Relaxed structures: amorphous SiO2/HfO2 with an oxide layer of 75% Ra and 25% Sc

Each slab has the added oxide between SiO2 below and HfO2 above. Learned potentials melted, quenched and relaxed it. DFT then relaxed only its middle, for up to 12 steps.

A slab (Hf24O105Ra6Sc2Si24), relaxed in r2SCAN:
161
Lattice="10.5 0 0 0 10.5 0 0 0 30" pbc="T T F"
O 8.038 7.598 5.351
O 1.297 8.131 5.437
O 9.515 9.741 5.374
O 1.598 0.231 5.601
O 1.614 5.299 5.554
O 8.597 4.931 5.737
O 6.602 9.758 5.83
O 2.584 2.646 5.851
Si 0.568 9.525 5.934
Si 8.099 9.102 5.981
O 4.185 0.449 6.312
O 0.085 3.268 6.349
Si 8.619 6.443 6.315
Si 1.216 6.733 6.277
Si 2.69 1.112 6.434
Si 1.607 3.85 6.359
O 10.165 6.702 6.717
Si 9.147 3.828 6.812
O 7.977 2.748 6.978
Si 5.559 10.349 6.97
O 2.138 6.81 7.613
O 8.351 9.051 7.593
O 0.426 9.484 7.561
O 6.371 1.012 7.717
O 7.773 6.522 7.688
O 2.039 4.202 7.877
O 2.243 1.185 8.003
O 9.152 0.88 8.178
Si 7.746 1.691 8.174
O 5.19 9.317 8.202
O 9.245 4.48 8.321
Si 9.56 9.828 8.348
Si 2.451 5.575 8.625
O 6.657 4.666 8.948
Si 8.066 5.465 8.868
O 4.051 5.562 8.871
Si 2.592 1.183 9.562
Si 4.917 9.699 9.748
O 4.086 0.61 9.785
O 7.483 1.957 9.767
Si 5.28 4.963 9.786
O 1.569 5.787 9.945
O 9.65 9.382 9.888
O 8.535 6.214 10.189
O 2.401 2.608 10.323
O 4.903 3.486 10.344
O 6.418 9.98 10.296
O 1.55 0.218 10.352
O 4.104 8.599 10.598
Si 7.064 0.838 10.886
O 5.609 5.88 11.121
Si 1.457 5.911 11.549
Si 9.296 9.579 11.453
O 8.365 0.362 11.701
Si 8.902 6.625 11.693
Si 5.259 2.876 11.801
O 5.945 1.437 11.858
Si 2.369 2.947 11.92
Si 1.48 0.124 11.966
O 10.433 6.238 12.004
O 2.392 7.123 12.045
O 8.669 8.196 11.972
O 1.844 4.444 12.135
Si 3.512 8.347 12.123
O 0.106 9.883 12.368
O 2.669 9.725 12.531
O 1.472 1.686 12.572
O 3.841 2.765 12.583
O 6.302 3.829 12.553
Si 6.221 5.47 12.614
O 7.86 5.856 12.676
O 4.574 8.089 13.222
O 9.67 3.487 13.756
O 5.612 5.785 14.011
Sc 8.632 4.876 14.577
Hf 0.555 2.456 14.693
O 2.119 3.487 14.954
Sc 4.845 7.443 15.153
Ra 0.911 8.66 15.331
O 0.954 0.68 15.539
Ra 4.742 3.037 15.606
O 9.692 6.105 15.559
O 6.601 8.174 15.627
O 5.438 0.381 15.947
O 8.263 1.141 15.956
O 3.512 8.718 16.009
O 7.575 4.05 16.101
Hf 7.225 9.977 16.302
O 4.268 5.77 16.486
O 10.434 2.812 16.584
Ra 1.325 5.166 16.994
O 9.035 9.058 16.998
Hf 8.445 2.664 17.188
O 3.167 1.282 17.341
Hf 4.328 10.015 17.375
Hf 1.217 1.262 17.514
Ra 7.773 6.535 17.493
O 1.287 9.661 17.921
O 6.434 9.852 18.074
Hf 4.482 6.079 18.406
O 4.608 8.023 18.44
O 7.127 2.151 18.625
Hf 9.963 9.309 18.704
O 1.312 3.126 18.773
O 9.036 4.037 18.785
O 10.179 0.926 18.898
O 5.717 4.646 19.198
O 2.83 5.696 19.203
O 9.598 7.379 19.207
O 4.422 0.292 19.403
Hf 6.348 0.216 19.958
O 8.381 10.008 19.97
Hf 7.262 3.598 20.106
Hf 10.495 3.646 20.18
Ra 3.558 2.825 20.276
Ra 3.219 8.709 20.535
O 7.808 5.595 20.685
Hf 9.699 0.663 20.94
O 8.903 2.527 20.866
Hf 9.193 6.871 21.037
O 0.292 9.309 20.98
O 6.156 2.11 21.052
O 0.192 5.539 21.065
O 0.86 2.03 21.151
O 5.979 9.232 21.163
O 2.346 0.389 22.745
O 7.597 0.388 22.749
O 2.344 3.889 22.747
O 2.346 7.389 22.743
O 7.598 7.387 22.749
O 7.596 3.888 22.751
O 5.068 0.389 22.941
O 10.318 0.388 22.937
O 5.066 3.886 22.941
O 10.316 3.889 22.941
O 5.07 7.387 22.94
O 10.317 7.389 22.94
Hf 0.932 2.14 23.228
Hf 6.184 2.139 23.233
Hf 0.932 5.64 23.227
Hf 6.183 5.637 23.231
Hf 0.933 9.139 23.226
Hf 6.184 9.138 23.231
Hf 3.596 0.387 24.331
Hf 8.849 0.387 24.332
Hf 3.595 3.886 24.331
Hf 8.846 3.888 24.335
Hf 3.597 7.387 24.328
Hf 8.847 7.388 24.333
O 2.301 2.14 24.703
O 7.553 2.14 24.708
O 2.3 5.643 24.702
O 7.551 5.64 24.707
O 2.302 9.142 24.701
O 7.552 9.141 24.706
O 4.743 2.137 24.758
O 9.994 2.137 24.755
O 4.741 5.636 24.753
O 9.994 5.639 24.756
O 4.743 9.137 24.753
O 9.995 9.138 24.753

A slab (Hf24O105Ra6Sc2Si24), relaxed in r2SCAN:
161
Lattice="10.5 0 0 0 10.5 0 0 0 30" pbc="T T F"
O 3.55 8.438 5.389
O 6.117 7.909 5.451
O 8.722 7.001 5.622
O 0.806 8.001 5.584
O 2.307 5.9 5.83
O 5.354 0.035 6.048
Si 2.321 7.546 6.011
O 6.654 5.325 6.091
Si 4.986 8.916 6.076
Si 7.18 6.887 6.181
O 6.625 2.439 6.453
Si 10.06 7.42 6.488
O 7.717 10.283 6.917
Si 6.469 0.862 6.973
O 0.992 3.598 7.024
Si 6.401 3.985 7.034
Si 1.484 5.181 7.079
O 0.138 6.085 7.248
O 9.618 8.591 7.539
O 4.889 4.062 7.604
O 2.421 7.739 7.626
O 7.299 7.582 7.667
O 4.834 8.659 7.682
Si 8.091 9.01 7.904
O 7.447 4.266 8.233
O 2.571 5.163 8.305
Si 1.266 2.675 8.359
O 0.709 1.144 8.472
Si 3.432 8.661 8.476
O 2.777 10.134 8.469
O 6.251 1.048 8.598
O 2.889 2.609 8.55
Si 3.678 4.028 8.67
O 7.926 9.526 9.417
Si 1.435 10.488 9.397
O 0.613 3.628 9.517
O 9.222 5.734 9.676
Si 7.079 0.415 9.839
Si 7.912 4.69 9.754
O 0.441 9.316 9.842
O 3.624 8.159 9.984
O 4.219 4.236 10.148
O 8.223 1.421 10.324
Si 10.239 4.592 10.444
O 6.641 5.02 10.697
O 1.974 0.705 10.753
O 8.838 3.769 10.795
O 6.052 10.403 10.939
Sc 9.415 8.799 11.068
Si 5.113 4.94 11.262
O 4.748 6.455 11.543
Si 3.793 7.736 11.52
O 0.687 5.23 11.587
Si 9.037 1.442 11.774
O 0.007 2.186 11.863
O 7.348 8.274 11.9
Si 1.533 1.504 12.081
O 9.32 10.394 12.096
O 2.661 2.714 12.204
O 2.355 7.369 12.169
Si 6.206 9.359 12.192
O 10.17 7.453 12.325
O 4.657 8.796 12.408
Si 0.979 6.553 12.551
O 5.199 1.742 12.747
O 4.832 4.222 12.682
O 7.951 1.994 12.867
Si 4.027 2.82 13.095
O 1.468 0.743 13.461
O 6.62 10.242 13.507
Si 6.579 1.389 13.558
Ra 7.945 6.426 13.769
O 1.163 6.095 14.101
O 3.601 2.749 14.634
O 6.546 1.945 15.04
Ra 0.744 2.921 15.093
O 9.537 7.766 15.295
Ra 1.903 9.564 15.285
O 9.31 4.938 15.657
Hf 0.181 6.313 15.901
Sc 4.872 2.157 16.139
O 4.21 10.264 16.073
Ra 3.996 6.153 16.452
Ra 8.736 9.998 16.518
O 5.112 3.941 16.667
O 1.58 4.756 16.838
O 6.329 8.524 16.759
O 0.808 1.004 16.938
O 1.268 7.583 17.074
Si 5.335 9.776 17.092
O 6.077 0.738 17.396
Ra 7.413 4.423 17.683
O 4.902 9.252 18.587
O 10.389 9.515 18.645
O 8.322 2.184 18.702
O 2.837 2.474 18.668
O 8.215 6.773 18.665
Hf 1.75 4.437 18.777
O 2.824 6.302 18.808
Hf 1.262 0.922 18.857
O 5.489 6.187 18.931
O 2.403 9.687 18.914
O 7.652 9.744 19.024
Hf 1.268 7.923 19.069
Hf 6.579 7.922 19.156
Hf 6.68 1.163 19.312
O 0.405 3.038 19.3
O 0.333 5.814 19.297
O 5.685 2.932 19.487
Hf 9.241 9.644 20.343
O 10.434 0.814 20.439
Hf 3.973 2.483 20.358
Hf 9.307 2.56 20.389
Hf 4.074 6.335 20.363
Hf 9.186 6.31 20.352
Hf 3.862 9.633 20.376
O 5.131 0.695 20.523
O 10.413 7.965 20.625
O 3.049 4.402 20.663
O 8.406 4.422 20.726
O 5.202 8.022 20.713
O 2.649 7.87 20.813
O 2.648 0.903 20.851
O 7.947 0.96 20.938
O 7.859 7.908 20.887
O 3.883 2.664 22.522
O 9.133 2.662 22.521
O 3.884 6.153 22.521
O 9.133 6.159 22.52
O 3.887 9.654 22.516
O 9.139 9.656 22.52
O 1.353 2.657 22.712
O 6.604 2.659 22.715
O 1.355 6.156 22.712
O 6.605 6.157 22.717
O 1.359 9.657 22.719
O 6.61 9.655 22.709
Hf 2.47 0.908 23.001
Hf 7.722 0.909 22.997
Hf 2.474 4.408 23.003
Hf 7.723 4.408 23.003
Hf 2.474 7.906 22.999
Hf 7.725 7.906 23.003
Hf 5.136 2.657 24.108
Hf 10.385 2.657 24.106
Hf 5.136 6.155 24.109
Hf 10.387 6.156 24.106
Hf 5.138 9.654 24.101
Hf 10.386 9.656 24.108
O 1.03 0.908 24.53
O 3.839 0.909 24.472
O 6.28 0.904 24.522
O 9.087 0.911 24.474
O 1.034 4.404 24.529
O 3.84 4.414 24.482
O 6.284 4.403 24.533
O 9.091 4.414 24.479
O 1.035 7.904 24.529
O 3.843 7.907 24.471
O 6.285 7.908 24.529
O 9.093 7.909 24.478

A slab (Hf24O105Ra6Sc2Si24), relaxed in r2SCAN:
161
Lattice="10.5 0 0 0 10.5 0 0 0 30" pbc="T T F"
O 10.174 3.996 5.349
O 0.719 6.55 5.417
O 10.313 9.225 5.51
O 9.475 1.37 5.741
O 7.575 3.194 5.651
O 2.319 4.42 5.728
O 6.128 1.006 5.827
O 4.923 3.544 6.002
Si 0.816 5 5.981
Si 9.132 2.937 6.058
Si 0.765 8.012 6.121
O 2.261 8.677 6.181
Si 6.217 2.586 6.328
O 4.152 6.164 6.27
Si 10.264 0.127 6.394
O 5.412 8.695 6.404
Si 3.755 4.588 6.5
O 3.888 0.28 6.581
O 1.303 0.606 6.61
Si 5.433 10.312 6.722
Si 2.505 10.096 6.983
Si 4.936 7.294 7.146
O 0.504 5.069 7.58
O 6.242 6.45 7.594
O 9.269 3.171 7.662
O 0.287 7.834 7.665
O 9.679 10.195 7.857
O 6.409 2.52 7.954
O 8.171 8.088 8.015
O 3.454 4.271 8.064
O 6.099 10.469 8.204
Si 9.75 4.507 8.447
Si 9.619 8.668 8.415
O 4.032 7.667 8.451
O 8.523 5.543 8.573
Si 7.463 6.754 8.586
O 2.544 9.824 8.575
Si 6.594 1.3 9.015
O 8.157 1.035 9.335
Si 2.922 4.109 9.546
Si 3.161 8.636 9.473
O 2.08 2.716 9.621
O 10.154 3.827 9.887
O 1.864 5.236 9.986
O 1.933 7.744 9.98
O 9.587 9.119 9.985
O 7.01 6.868 10.133
Si 9.179 0.218 10.249
O 0.011 1.137 10.317
O 5.789 1.569 10.339
Si 0.642 2.632 10.396
O 4.164 4.343 10.585
O 3.761 9.238 10.886
Si 1.714 6.506 10.959
O 0.194 6.538 11.474
O 8.337 0.062 11.662
Si 6.963 6.776 11.744
O 1.035 2.795 11.97
Si 4.217 5.152 11.997
O 2.933 6.225 12.097
O 5.646 5.919 12.153
O 6.78 8.336 12.233
O 2.695 0.652 12.404
Si 2.995 9.497 12.351
O 8.342 6.237 12.455
O 1.711 8.574 12.595
Si 7.97 9.337 12.65
Ra 5.392 1.615 12.673
Si 9.83 6.95 12.783
Si 1.475 1.613 13.004
O 9.326 8.516 12.988
O 4.055 4.017 13.124
O 0.244 0.658 13.348
O 3.905 9.117 13.653
O 7.543 10.15 14.012
O 0.278 6.619 14.054
Sc 2.325 7.473 14.211
O 1.954 2.372 14.342
Hf 9.412 0.262 14.695
Hf 3.076 3.915 14.922
O 3.538 5.942 14.976
O 4.378 2.77 15.678
Ra 5.605 9.123 15.731
O 9.44 1.826 15.813
O 6.989 6.911 15.845
O 10.154 9.515 15.857
O 2.332 7.876 16.24
O 1.949 4.608 16.602
Ra 9.878 7.062 16.574
Sc 3.308 6.32 16.946
O 6.77 1.774 16.978
Ra 1.66 0.2 17.118
O 8.181 4.447 17.088
Hf 6.7 5.811 17.339
Hf 8.493 2.575 17.37
O 4.34 0.361 17.528
Hf 4.936 2.257 17.535
O 5.124 4.502 17.818
O 5.001 7.037 18.079
O 10.458 2.579 18.355
O 2.955 2.639 18.503
Hf 1.444 4.129 18.482
O 7.918 6.801 18.622
O 7.878 9.832 18.869
O 2.783 5.632 18.987
O 0.367 9.219 18.983
O 10.432 5.442 19.143
O 8.101 2.413 19.475
O 5.424 2.199 19.679
Hf 4.686 5.745 19.742
Ra 5.438 9.548 19.677
Hf 9.273 9.44 20.015
O 6.716 4.98 20.117
Hf 8.715 5.883 20.132
Hf 10.051 2.474 20.343
O 1.41 3.213 20.439
Hf 3.344 2.409 20.493
Ra 1.633 7.484 20.605
Hf 6.779 3.103 20.75
O 4.321 7.309 20.876
O 9.672 0.659 21.015
O 4.322 4.108 21.031
O 9.32 7.592 20.974
O 3.805 0.629 21.067
O 9.075 4.052 21.094
O 2.708 2.382 22.664
O 7.959 2.385 22.668
O 2.7 5.868 22.667
O 7.95 5.869 22.669
O 2.707 9.372 22.666
O 7.959 9.372 22.667
O 5.234 2.377 22.861
O 10.483 2.374 22.858
O 5.226 5.877 22.868
O 10.476 5.871 22.863
O 5.229 9.373 22.862
O 10.483 9.369 22.855
Hf 9.369 0.621 23.149
Hf 4.118 0.627 23.15
Hf 4.112 4.125 23.154
Hf 9.359 4.121 23.154
Hf 4.113 7.624 23.154
Hf 9.364 7.62 23.151
Hf 1.45 2.373 24.246
Hf 1.449 9.369 24.246
Hf 6.699 9.374 24.248
Hf 6.701 2.377 24.251
Hf 1.445 5.869 24.25
Hf 6.696 5.874 24.254
O 2.741 0.625 24.615
O 7.992 0.626 24.615
O 2.736 4.123 24.624
O 7.986 4.125 24.63
O 2.737 7.622 24.621
O 7.989 7.622 24.619
O 0.302 0.619 24.674
O 5.552 0.625 24.676
O 0.295 4.12 24.68
O 5.545 4.125 24.683
O 0.298 7.622 24.679
O 5.548 7.628 24.684

A slab (Hf24O105Ra6Sc2Si24), relaxed in r2SCAN:
161
Lattice="10.5 0 0 0 10.5 0 0 0 30" pbc="T T F"
O 3.506 0.895 5.286
O 6.03 0.002 5.413
O 0.724 1.404 5.436
O 8.492 1.073 5.514
O 3.828 8.836 5.725
Si 4.524 10.298 5.949
Si 2.151 1.126 6.169
Si 9.848 1.529 6.293
O 7.426 4.479 6.342
O 1.508 7.546 6.286
Si 7.138 0.727 6.359
O 4.62 3.964 6.398
O 1.972 4.996 6.495
O 9.909 5.659 6.576
O 9.697 3.078 6.7
Si 2.565 8.672 6.769
O 6.497 2.115 6.929
O 1.912 10.171 6.89
Si 6.124 3.7 7.001
Si 8.919 4.444 7.048
Si 0.924 6.165 6.96
O 2.488 2.455 7.064
Si 3.104 3.962 7.065
O 7.571 10.186 7.542
O 4.598 0.019 7.587
O 9.974 0.565 7.606
O 3.237 8.404 8.243
Si 8.942 10.105 8.424
O 6.092 4.233 8.544
O 3.309 4.565 8.53
O 0.801 6.593 8.529
O 8.658 4.427 8.666
O 9.435 8.549 8.659
Si 4.135 9.627 8.872
Si 7.324 4.359 9.565
Si 0.052 7.576 9.588
O 5.305 8.706 9.559
O 8.403 0.155 9.867
O 1.672 3.193 10.004
Si 2.852 4.331 10
O 3.663 0.175 10.119
O 1.146 8.511 10.401
O 6.945 3.103 10.532
O 7.267 5.644 10.532
O 2.266 5.679 10.631
O 4.192 3.868 10.722
O 10.218 6.416 10.772
Si 5.276 8.478 11.17
Si 5.545 3.274 11.355
Si 7.878 10.276 11.375
Si 1.188 2.765 11.491
O 3.658 8.27 11.481
O 10.248 2.084 11.642
Si 0.975 5.764 11.646
O 6.359 9.649 11.595
Si 3.765 0.867 11.656
O 5.074 1.833 11.815
Si 2.064 8.33 11.77
O 2.416 1.798 12.006
Si 6.676 5.788 12.042
O 5.831 7.162 11.953
O 8.907 9.221 11.992
O 7.926 1.136 12.295
O 1.026 4.229 12.261
O 5.841 4.438 12.464
O 1.523 6.985 12.597
O 1.707 9.495 12.829
Si 9.159 2.02 12.91
O 4.083 10.4 12.883
O 7.78 5.944 13.179
Sc 10.247 9.834 13.311
O 8.628 3.462 13.379
O 10.139 5.588 14.05
O 9.909 1.188 14.06
Si 8.708 4.92 14.128
O 9.848 8.536 14.554
Hf 3.187 9.784 14.602
Ra 3.508 3.474 14.654
Ra 7.138 8.257 14.654
Sc 0.563 7.098 15.024
O 5.056 6.052 15.22
O 2.79 0.899 15.469
O 2.259 5.746 15.501
O 2.127 8.344 15.451
O 7.947 4.943 15.568
O 4.636 8.896 15.678
Hf 3.68 7.075 16.327
O 5.424 3.296 16.363
O 10.199 4.09 16.562
Hf 6.078 5.072 16.646
O 8.252 9.783 16.559
O 10.206 6.897 16.893
Ra 0.543 1.413 16.978
Ra 5.714 0.702 17.194
O 2.417 3.421 17.199
Hf 1.359 4.994 17.177
O 7.521 6.915 17.187
Hf 8.974 5.397 17.549
O 4.762 6.038 17.799
O 2.24 6.773 17.883
Hf 8.719 8.52 17.897
O 7.408 4.313 18.436
O 0.05 9.42 18.78
O 0.164 4.865 18.926
O 7.229 9.271 19.004
O 3.842 0.984 19.084
Hf 1.664 8.123 19.232
O 3.566 8.677 19.217
O 8.887 6.788 19.41
O 6.385 1.597 19.642
Ra 3.372 3.395 19.634
O 1.15 1.663 19.755
Ra 6.001 6.914 20.074
Hf 7.331 3.258 20.178
O 8.793 1.492 20.372
Hf 3.672 10.222 20.448
Hf 7.297 0.024 20.541
Hf 0.019 0.349 20.526
Hf 10.115 5.802 20.545
O 1.333 6.789 20.558
O 5.7 4.073 20.948
O 1.768 9.583 20.968
O 8.897 4.251 21.075
O 8.944 9.467 21.116
O 5.476 9.572 21.078
O 0.152 0.273 22.682
O 3.647 0.271 22.686
O 7.15 0.272 22.688
O 0.153 5.522 22.678
O 3.638 5.523 22.678
O 7.143 5.522 22.674
O 0.152 2.996 22.881
O 3.65 2.995 22.879
O 7.154 2.997 22.876
O 0.146 8.247 22.873
O 3.646 8.247 22.879
O 7.147 8.246 22.87
Hf 1.9 4.113 23.166
Hf 5.4 4.112 23.16
Hf 8.903 4.111 23.163
Hf 1.896 9.364 23.167
Hf 5.397 9.364 23.17
Hf 8.898 9.364 23.166
Hf 0.152 1.525 24.27
Hf 3.651 1.526 24.27
Hf 7.153 1.529 24.27
Hf 0.146 6.778 24.263
Hf 3.643 6.774 24.264
Hf 7.145 6.776 24.259
O 1.899 0.233 24.642
O 5.4 0.234 24.643
O 8.905 0.233 24.64
O 1.897 5.484 24.64
O 5.393 5.483 24.629
O 8.897 5.485 24.63
O 1.903 2.675 24.697
O 5.404 2.676 24.689
O 8.901 2.676 24.696
O 1.892 7.926 24.693
O 5.398 7.923 24.692
O 8.893 7.926 24.69

A slab (Hf24O105Ra6Sc2Si24), relaxed in r2SCAN:
161
Lattice="10.5 0 0 0 10.5 0 0 0 30" pbc="T T F"
O 4.682 3.587 5.426
O 3.889 1.062 5.51
O 7.399 4.626 5.537
O 5.248 6.187 5.503
O 4.439 8.883 5.6
O 0.279 1.008 5.942
O 2.062 2.992 5.862
Si 5.783 4.693 5.921
Si 3.622 2.554 6.149
O 9.86 3.636 6.114
O 8.658 9.953 6.198
O 9.553 6.292 6.272
Si 5.192 7.603 6.298
Si 4.602 10.347 6.307
Si 0.587 2.57 6.434
Si 8.778 4.847 6.438
O 6.201 0.14 6.474
O 6.732 8.081 6.575
O 0.325 8.695 6.709
Si 10.162 10.208 6.739
Si 7.301 9.563 6.977
Si 10.303 7.266 7.363
O 5.727 4.439 7.513
O 4.367 7.405 7.668
O 3.867 2.398 7.768
O 4.069 10.345 7.852
O 0.714 2.523 8.05
O 8.222 4.952 7.985
O 1.017 6.368 7.979
O 10.142 0.188 8.294
O 9.318 7.638 8.607
O 7.586 9.566 8.58
Si 6.739 4.906 8.671
Si 4.22 1.172 8.794
Si 10.347 1.604 9.061
Si 4.479 6.776 9.141
O 5.865 1.373 9.153
O 8.68 1.958 9.23
O 3.222 5.767 9.335
O 6 6.211 9.266
Si 1.588 5.844 9.442
Si 8.562 8.667 9.621
Si 7.158 2.144 9.839
O 6.845 3.756 9.797
O 1.173 4.394 10.046
O 4.193 8.042 10.072
O 3.489 1.621 10.166
O 0.458 1.88 10.518
O 1.009 6.952 10.477
O 9.914 9.094 10.55
O 7.426 8.143 10.697
Si 0.895 3.299 11.259
Si 0.654 8.281 11.322
O 7.161 1.754 11.417
Si 3.777 2.499 11.546
Si 3.627 8.003 11.574
O 2.23 8.86 11.625
O 4.47 3.999 11.657
O 6.003 6.117 11.807
Si 6.494 7.683 11.969
O 2.279 2.839 12.076
O 3.407 6.469 12.125
O 5.035 8.49 12.325
O 4.684 1.495 12.425
O 10.473 3.882 12.398
Si 4.671 5.415 12.479
Si 6.305 1.443 12.779
O 0.082 7.984 12.773
O 7.415 7.638 13.267
O 6.727 0.023 13.376
Ra 8.302 4.887 13.557
O 6.561 2.592 13.887
O 4.788 5.385 14.059
Si 0.122 7.978 14.418
Sc 7.606 9.163 14.466
Ra 1.754 4.514 14.588
O 10.295 6.452 14.847
O 9.499 9.084 14.921
O 1.486 8.479 15.1
Ra 4.033 8.927 15.12
Hf 5.894 2.352 15.831
O 4.796 0.8 15.858
O 10.121 3.478 15.915
O 7.064 4.392 16.036
O 6.587 8.54 16.014
O 4.266 3.557 16.056
Sc 5.156 5.256 16.226
Ra 10.332 0.578 16.605
O 7.706 1.763 16.643
O 3.782 6.666 16.733
Hf 8.625 3.63 17.08
Ra 0.71 7.054 17.488
Hf 7.057 8.542 17.904
O 8.423 7.152 17.984
Ra 3.424 1.527 18.066
O 5.858 2.653 18.243
O 8.489 10.032 18.311
O 1.584 10.076 18.308
O 5.428 5.194 18.406
O 2.281 5.054 18.519
O 9.145 2.254 18.625
O 5.898 10.35 18.552
O 9.064 4.809 18.703
Hf 7.263 1.409 18.83
Hf 3.853 6.449 18.767
O 5.314 7.935 18.928
O 2.504 7.718 19.515
Hf 8.764 6.553 19.894
Hf 5.645 4.033 20.045
O 10.243 8.104 19.957
Hf 1.828 9.421 20.123
O 0.721 2.863 20.157
O 3.849 3.021 20.152
O 7.499 8.244 20.197
O 7.335 2.86 20.338
Hf 9.384 3.555 20.292
Hf 2.205 4.144 20.268
Hf 5.547 9.409 20.281
Hf 9.062 9.655 20.263
O 3.711 10.281 20.55
O 7.22 0.238 20.706
O 10.464 5.408 20.717
O 3.894 5.526 20.696
O 7.27 5.481 20.726
O 0.218 0.152 20.756
O 1.994 4.218 22.364
O 5.493 4.218 22.364
O 8.988 4.22 22.367
O 2.003 9.469 22.36
O 5.505 9.468 22.365
O 8.999 9.47 22.361
O 1.996 1.498 22.554
O 5.497 1.496 22.561
O 8.996 1.5 22.558
O 1.997 6.747 22.558
O 5.5 6.747 22.56
O 8.998 6.748 22.559
Hf 0.246 0.385 22.84
Hf 3.746 0.384 22.844
Hf 7.247 0.383 22.847
Hf 0.246 5.634 22.847
Hf 3.747 5.634 22.845
Hf 7.247 5.633 22.848
Hf 1.994 2.969 23.947
Hf 5.494 2.971 23.95
Hf 2 8.222 23.946
Hf 9 8.221 23.948
Hf 8.993 2.97 23.951
Hf 5.502 8.221 23.951
O 0.239 4.266 24.321
O 3.742 4.269 24.322
O 7.237 4.266 24.325
O 0.249 9.517 24.313
O 3.751 9.52 24.322
O 7.253 9.517 24.323
O 0.246 1.823 24.371
O 3.741 1.826 24.37
O 7.245 1.823 24.375
O 0.251 7.075 24.374
O 3.749 7.077 24.37
O 7.251 7.073 24.376

A slab (Hf24O105Ra6Sc2Si24), relaxed in r2SCAN:
161
Lattice="10.5 0 0 0 10.5 0 0 0 30" pbc="T T F"
O 6.951 3.549 5.343
O 6.337 0.711 5.412
O 4.456 2.57 5.713
O 8.089 6.135 5.668
O 9.718 8.455 5.725
Si 6.037 2.273 5.854
O 7.079 8.586 5.895
O 1.895 8.942 5.877
O 0.237 0.528 6.02
O 2.039 2.406 6.35
Si 7.242 4.876 6.315
Si 8.378 7.651 6.26
Si 0.393 9.435 6.319
Si 6.135 9.835 6.334
O 3.613 6.975 6.404
O 4.548 9.423 6.384
O 5.799 5.492 6.709
Si 3.227 8.515 6.732
O 9.952 2.892 6.841
Si 0.662 1.818 6.926
Si 3.451 2.865 6.969
O 3.433 4.455 7.251
Si 4.321 5.8 7.275
O 6.229 2.314 7.452
O 8.01 4.345 7.66
O 8.595 7.397 7.848
O 6.647 10.227 7.831
O 0.296 9.447 7.932
Si 8.977 3.139 8.123
O 2.76 8.645 8.306
O 3.767 2.085 8.386
Si 6.831 1.205 8.452
O 0.946 1.65 8.537
O 8.358 1.677 8.555
O 4.397 6.359 8.771
Si 1.286 8.733 8.993
O 0.512 7.299 9.17
Si 9.366 7.38 9.264
O 9.872 3.469 9.443
O 6 1.405 9.81
Si 4.378 1.546 9.785
O 3.815 0.038 9.892
Si 0.266 2.181 9.93
O 8.975 6.072 10.124
O 8.796 8.665 10.122
Si 4.254 5.756 10.266
O 5.324 4.497 10.467
O 1.542 9.353 10.457
O 9.843 1.138 10.749
O 1.461 2.594 10.906
O 2.902 5.697 11.009
O 3.969 2.338 11.125
Si 2.975 9.832 11.064
O 5.401 6.584 11.455
O 3.846 8.601 11.627
Si 8.158 8.774 11.617
Si 8.889 5.913 11.725
O 6.523 8.917 11.655
O 7.578 4.928 11.949
Si 5.986 5.005 11.861
Si 2.578 2.055 11.954
O 2.684 0.424 12.214
Si 9.464 1.002 12.342
Si 5.246 8.077 12.272
O 8.546 7.377 12.367
O 8.741 10.011 12.456
O 10.012 5.173 12.571
O 8.357 2.079 12.839
O 0.271 1.134 13.225
O 5.328 4.56 13.238
O 2.474 2.824 13.325
Ra 2.257 5.374 13.523
Sc 8.917 3.799 13.693
O 5.191 7.976 13.828
Ra 6.099 0.357 14.211
Si 5.918 4.255 14.813
O 7.495 4.68 14.796
Hf 1.119 1.996 14.924
O 10.367 3.57 14.996
O 5.855 2.692 15.14
O 4.868 4.906 15.835
O 0.525 0.598 16.041
O 2.75 2.41 15.984
O 7.528 10.167 16.176
Ra 9.789 8.818 16.389
Ra 4.658 7.401 16.737
O 5.037 0.711 16.808
Sc 4.512 2.651 16.814
O 2.044 7.826 17.057
Ra 8.983 4.32 17.317
O 8.285 6.973 17.676
Hf 6.811 0.357 17.813
Ra 2.231 0.464 18.042
O 8.103 1.933 18.255
O 3.437 2.98 18.61
O 5.776 9.209 18.715
O 0.756 2.804 18.788
O 5.778 2.233 18.862
O 0.551 5.736 18.869
O 6.017 6.072 18.88
O 0.377 9.102 18.924
Hf 1.755 7.551 18.966
O 8.227 9.601 18.999
O 3.256 5.999 19.121
Hf 7.292 7.716 19.144
Hf 2.12 4.287 19.351
O 3.269 8.585 19.712
Hf 7.413 2.41 20.094
O 8.861 3.931 20.202
O 3.581 0.661 20.415
Hf 4.463 2.39 20.424
Hf 4.883 5.731 20.422
Hf 9.708 9.591 20.422
Hf 10.391 2.336 20.494
Hf 4.762 9.537 20.488
O 8.823 1.041 20.624
Hf 9.939 5.876 20.577
O 8.722 7.497 20.556
O 0.754 0.558 20.916
O 6.077 3.979 20.915
O 3.472 4.138 20.864
O 6.127 0.819 20.954
O 0.837 4.177 21.014
O 0.819 7.378 20.959
O 5.825 7.622 20.957
O 4.86 2.371 22.613
O 10.111 2.37 22.606
O 4.861 5.87 22.613
O 10.111 5.871 22.607
O 4.862 9.37 22.612
O 10.112 9.37 22.608
O 2.139 2.366 22.808
O 7.387 2.366 22.808
O 2.139 5.866 22.806
O 7.387 5.867 22.807
O 2.14 9.366 22.804
O 7.389 9.365 22.808
Hf 1.027 0.616 23.091
Hf 6.276 0.615 23.097
Hf 1.026 4.116 23.091
Hf 6.275 4.116 23.096
Hf 1.026 7.616 23.09
Hf 6.275 7.616 23.096
Hf 3.611 2.364 24.197
Hf 8.864 2.365 24.192
Hf 3.611 5.865 24.197
Hf 8.863 5.865 24.193
Hf 3.611 9.364 24.195
Hf 8.864 9.364 24.194
O 2.466 0.615 24.619
O 4.907 0.618 24.569
O 7.718 0.615 24.62
O 10.158 0.619 24.564
O 2.466 4.117 24.619
O 4.907 4.117 24.571
O 7.718 4.116 24.619
O 10.158 4.117 24.563
O 2.466 7.615 24.618
O 4.907 7.619 24.57
O 7.718 7.615 24.621
O 10.159 7.618 24.565
